Relaxed structures from a DFT study of perovskite SrHfO3 with 1 Al for Hf and 1 F for O in 8 formula units; lowest arrangement found, stress-free

They can include metastable forms, forms that only their symmetry keeps from distorting, and reference structures, such as a clean host or a free molecule. Many lattices were held, and may come from another functional. Learned potentials proposed many of the starting structures, and made any amorphous part.

A crystal, started in the perovskite structure (1 Al, 1 F, 7 Hf, 23 O and 8 Sr atoms), relaxed in PBEsol with the lattice free:
40
Lattice="8.0791 -0.006 -0.0087 -0.006 8.1099 0.0012 -0.0087 0.0012 8.0734" pbc="T T T"
O 5.798 2.416 0.003
Sr 7.993 4.092 0.039
O 5.954 5.703 0.007
Sr 3.976 4.129 0.119
O 0.019 1.672 1.735
O 5.673 0.002 1.751
O 1.725 4.059 1.777
O 0.022 6.471 1.89
Hf 2.041 2.028 2.032
Hf 6.077 2.032 2.023
Hf 2.04 6.094 2.03
Hf 6.085 6.093 2.02
O 4.06 5.722 2.167
O 2.35 0.003 2.295
O 4.052 2.411 2.325
O 6.479 4.065 2.303
O 6.347 1.644 4.046
O 6.212 6.451 4.042
Sr 0.112 8.074 3.955
Sr 4.165 8.067 3.999
O 1.702 2.202 4.071
Sr 3.971 4.165 4.13
O 1.916 5.901 4.131
Sr 0.03 4.142 4.166
O 5.953 4.05 5.668
O 4.036 1.74 5.776
O 3.981 6.282 5.936
F 1.81 8.046 5.883
Hf 6.074 2.018 6.063
Hf 2.058 2.169 6.086
Al 2.054 5.972 6.084
Hf 6.086 6.089 6.064
O 2.269 4.119 6.25
O 0.105 5.922 6.191
O 0.036 2.184 6.387
O 6.224 8.104 6.473
Sr 4.051 8.042 7.939
O 2.162 6.307 8.001
Sr 0.15 8.054 7.991
O 2.327 1.742 8.069

A crystal, started in the perovskite structure (1 Al, 1 F, 7 Hf, 23 O and 8 Sr atoms), relaxed in r2SCAN+rVV10 with the lattice free:
40
Lattice="8.0819 -0.0079 0.0023 -0.008 8.1136 0.0058 0.0023 0.0058 8.0778" pbc="T T T"
O 5.797 2.406 0.012
Sr 8.024 4.085 0.043
O 6.012 5.711 0.019
Sr 3.981 4.137 0.082
O 0.023 1.697 1.722
O 5.7 0 1.75
O 1.718 4.063 1.843
Hf 2.044 2.029 2.037
Hf 6.083 2.032 2.035
Hf 2.043 6.098 2.035
Hf 6.087 6.094 2.034
O 0.023 6.465 1.951
O 4.063 5.728 2.124
O 2.372 0.003 2.23
O 4.056 2.393 2.346
O 6.462 4.065 2.327
Sr 0.11 8.061 4.017
Sr 4.134 8.075 4.023
O 6.359 1.653 4.059
O 1.699 2.142 4.077
Sr 4.011 4.174 4.126
O 1.972 5.96 4.142
O 6.156 6.442 4.058
Sr 0.058 4.149 4.15
O 5.992 4.054 5.7
O 4.045 1.791 5.775
F 1.876 8.05 5.933
O 3.983 6.248 6.003
Hf 6.084 2.02 6.076
Hf 2.062 2.171 6.088
O 0.116 5.982 6.141
Al 2.058 5.983 6.089
Hf 6.092 6.094 6.081
O 2.219 4.13 6.217
O 0.045 2.14 6.397
O 6.201 8.109 6.475
O 2.122 6.273 8.006
Sr 0.123 8.052 8.016
Sr 4.038 8.051 7.978
O 2.355 1.811 8.076

A crystal, started in the perovskite structure (1 Al, 1 F, 7 Hf, 23 O and 8 Sr atoms), relaxed in LDA with the lattice free:
40
Lattice="8.01 -0.0073 -0.0086 -0.0074 8.0351 0.0027 -0.0086 0.0027 8.0034" pbc="T T T"
O 5.736 2.408 0.003
Sr 7.914 4.05 0.042
O 5.887 5.632 0.008
Sr 3.928 4.09 0.128
O 5.603 0.002 1.732
O 0.017 1.645 1.707
O 1.697 4.023 1.755
O 0.02 6.43 1.86
Hf 2.023 2.01 2.014
Hf 6.024 2.013 2.005
Hf 2.021 6.04 2.012
Hf 6.033 6.037 2.003
O 4.024 5.655 2.164
O 2.341 0.005 2.283
O 4.016 2.407 2.315
O 6.443 4.027 2.288
Sr 0.123 8 3.918
O 6.301 1.613 4.011
O 1.668 2.18 4.037
O 6.172 6.406 4.008
Sr 4.137 7.989 3.96
Sr 0.03 4.106 4.139
Sr 3.927 4.129 4.106
O 1.888 5.849 4.099
O 5.905 4.012 5.601
O 4 1.712 5.714
F 1.791 7.966 5.834
O 3.945 6.231 5.873
Hf 6.021 1.999 6.011
Hf 2.041 2.147 6.034
Al 2.036 5.928 6.031
Hf 6.034 6.034 6.013
O 0.106 5.869 6.149
O 2.254 4.086 6.196
O 0.035 2.163 6.348
O 6.17 8.029 6.439
O 2.154 6.255 7.93
Sr 0.161 7.983 7.911
Sr 4.018 7.968 7.863
O 2.318 1.717 8
